Relaxed structures: AgIn3Sb2Te2

One point defect at a time was put into AgIn3Sb2Te2: Sb-on-Ag antisite; Sb vacancy; In-on-Te antisite. The perfect cell has 32 atoms. Its lattice was held, and the atoms relaxed.

AgIn3Sb2Te2 (P-4m2), relaxed in r2SCAN:
{"group": "P-4m2", "cell": {"a": 4.608, "c": 13.065}, "sites": [["Ag", "1a", 0, 0, 0], ["In", "1d", 0, 0, 0.5], ["In", "2f", 0.5, 0.5, 0.2488], ["Sb", "2g", 0, 0.5, 0.3741], ["Te", "2g", 0, 0.5, 0.8793]]}

A neutral Sb-on-Ag antisite in AgIn3Sb2Te2 (P-4m2), 32-atom cell, relaxed in r2SCAN:
32
Lattice="0 9.2168 0 -9.2168 0 0 4.6084 4.6084 13.0646" pbc="T T T"
Ag -4.608 4.564 0.108
Sb 0 0.806 0.697
Te -6.977 4.547 1.513
Te -2.24 4.547 1.513
Te -6.573 9.107 1.714
Te -2.643 9.107 1.714
In -6.934 2.284 3.23
In -2.283 2.284 3.23
In -6.882 6.731 3.291
In -2.335 6.731 3.291
Sb -4.608 2.343 4.862
Sb 0 2.258 4.865
Sb -4.608 6.829 4.941
Sb 0 6.881 4.863
In -4.608 9.222 6.445
In 0 4.572 6.499
In 0 9.188 6.513
In -4.608 4.553 6.607
Sb -2.323 9.165 8.11
Sb 2.323 9.165 8.11
Sb -2.27 4.505 8.175
Sb 2.27 4.505 8.175
In -2.27 6.847 9.717
In 2.27 6.847 9.717
In -2.359 11.413 9.815
In 2.359 11.413 9.815
Te -4.608 7.24 11.332
Te 0 6.953 11.435
Te 0 11.346 11.414
Te -4.608 11.911 11.47
Ag 0 4.53 12.69
Ag -4.608 9.588 12.919

A neutral Sb-on-Ag antisite in AgIn3Sb2Te2 (P-4m2), 32-atom cell, relaxed in PBEsol:
32
Lattice="0 9.1678 0 -9.1678 0 0 4.5839 4.5839 12.8961" pbc="T T T"
Ag -4.584 4.533 0.137
Sb 0 0.807 0.758
Te -6.954 4.521 1.445
Te -2.214 4.521 1.445
Te -6.479 9.026 1.619
Te -2.688 9.026 1.619
In -6.909 2.246 3.135
In -2.259 2.246 3.135
In -6.851 6.691 3.229
In -2.317 6.691 3.229
Sb -4.584 2.332 4.749
Sb 0 2.223 4.792
Sb 0 6.873 4.807
Sb -4.584 6.789 4.866
In -4.584 9.185 6.335
In 0 4.546 6.393
In -4.584 4.518 6.514
In 0 9.152 6.488
Sb -2.343 9.14 8.039
Sb 2.343 9.14 8.039
Sb -2.255 4.48 8.072
Sb 2.255 4.48 8.072
In -2.259 6.812 9.605
In 2.259 6.812 9.605
In -2.365 11.381 9.743
In 2.365 11.381 9.743
Te 0 6.944 11.313
Te -4.584 7.166 11.256
Te 0 11.261 11.306
Te -4.584 11.901 11.445
Ag 0 4.513 12.442
Ag -4.584 9.515 12.72

A neutral Sb vacancy in AgIn3Sb2Te2 (P-4m2), 32-atom cell, relaxed in r2SCAN:
31
Lattice="0 9.2168 0 -9.2168 0 0 4.6084 4.6084 13.0646" pbc="T T T"
Ag 0 0.065 0.011
Ag -0.026 4.554 0.011
Ag -4.756 0.056 0.16
Ag -4.486 4.563 0.16
Te -6.913 4.744 1.612
Te -2.33 9.092 1.612
Te -2.186 4.256 1.812
Te -7.057 9.58 1.812
In -2.283 6.734 3.239
In -6.96 7.102 3.239
In -2.019 1.865 3.697
In -7.224 2.754 3.697
Sb -4.621 2.31 4.904
Sb -4.621 6.918 4.901
Sb -0.013 6.918 4.921
In 0.379 4.296 6.106
In -0.405 9.54 6.106
In -4.458 4.586 6.577
In -4.785 9.25 6.577
Sb -1.99 4.504 7.992
Sb 1.964 9.332 7.992
Sb 2.383 4.601 8.151
Sb -2.409 9.235 8.151
In -2.216 6.836 9.678
In 2.19 7 9.678
In -2.286 11.532 9.823
In 2.26 11.52 9.823
Te -4.621 6.918 11.312
Te -0.013 6.918 11.502
Te -4.621 11.526 11.506
Te -0.013 11.526 11.619

A neutral Sb vacancy in AgIn3Sb2Te2 (P-4m2), 32-atom cell, relaxed in PBEsol:
31
Lattice="0 9.1678 0 -9.1678 0 0 4.5839 4.5839 12.8961" pbc="T T T"
Ag -0.004 0.06 0.004
Ag -0.022 4.535 0.004
Ag -4.492 4.544 0.156
Ag -4.701 9.218 0.156
Te -6.893 4.687 1.556
Te -2.301 9.075 1.556
Te -2.189 4.287 1.723
Te -7.005 9.475 1.723
In -2.248 6.735 3.197
In -6.946 7.027 3.197
In -1.974 1.932 3.606
In -7.219 2.663 3.606
Sb -4.597 2.297 4.8
Sb -4.597 6.881 4.835
Sb -0.013 6.881 4.921
In 0.331 4.185 5.99
In -0.357 9.577 5.99
In -4.456 4.55 6.502
In -4.737 9.213 6.502
Sb -1.987 4.488 7.899
Sb 1.961 9.274 7.899
Sb 2.328 4.563 8.043
Sb -2.354 9.199 8.043
In -2.205 6.813 9.578
In 2.179 6.949 9.578
In -2.274 11.478 9.723
In 2.248 11.453 9.723
Te -4.597 6.881 11.222
Te -0.013 6.881 11.412
Te -4.597 11.465 11.408
Te -0.013 11.465 11.531

A neutral In-on-Te antisite in AgIn3Sb2Te2 (P-4m2), 32-atom cell, relaxed in r2SCAN:
32
Lattice="0 9.2168 0 -9.2168 0 0 4.6084 4.6084 13.0646" pbc="T T T"
Ag -4.608 0.261 0.224
Ag -4.608 4.347 0.224
Te -6.996 4.608 1.54
Te -2.221 4.608 1.54
Te -6.996 9.217 1.54
Te -2.221 9.217 1.54
In -6.933 2.304 3.242
In -2.284 2.304 3.242
In -6.901 6.913 3.233
In -2.316 6.913 3.233
Sb -4.608 2.304 4.845
Sb 0 6.913 4.85
Sb 0 2.304 4.897
Sb -4.608 6.913 4.866
In -4.608 4.597 6.519
In 0 4.633 6.531
In -4.608 9.228 6.519
In 0 9.192 6.531
Sb -2.302 4.534 8.169
Sb 2.302 4.534 8.169
Sb -2.302 9.292 8.169
Sb 2.302 9.292 8.169
In -2.343 6.913 9.673
In 2.343 6.913 9.673
In -2.13 11.521 9.982
In 2.13 11.521 9.982
Te -4.608 6.913 11.402
Te 0 6.913 11.38
Te -4.608 11.521 11.372
In 0 11.521 11.981
Ag -4.608 4.579 12.898
Ag -4.608 9.246 12.898

A neutral In-on-Te antisite in AgIn3Sb2Te2 (P-4m2), 32-atom cell, relaxed in PBEsol:
32
Lattice="0 9.1678 0 -9.1678 0 0 4.5839 4.5839 12.8961" pbc="T T T"
Ag -4.584 0.305 0.241
Ag -4.584 4.279 0.241
Te -6.966 4.588 1.466
Te -2.202 4.588 1.466
Te -6.966 9.164 1.466
Te -2.202 9.164 1.466
In -6.901 2.292 3.167
In -2.267 2.292 3.167
In -6.852 6.876 3.164
In -2.316 6.876 3.164
Sb -4.584 2.292 4.758
Sb 0 2.292 4.826
Sb -4.584 6.876 4.809
Sb 0 6.876 4.758
In -4.584 4.56 6.438
In 0 4.619 6.442
In 0 9.132 6.442
In -4.584 9.192 6.438
Sb -2.285 4.494 8.079
Sb 2.285 4.494 8.079
Sb -2.285 9.257 8.079
Sb 2.285 9.257 8.079
In -2.337 6.876 9.556
In 2.337 6.876 9.556
In -2.052 11.46 9.897
In 2.052 11.46 9.897
Te 0 6.876 11.248
Te -4.584 11.46 11.222
Te -4.584 6.876 11.296
In 0 11.46 12.009
Ag -4.584 4.542 12.714
Ag -4.584 9.21 12.714
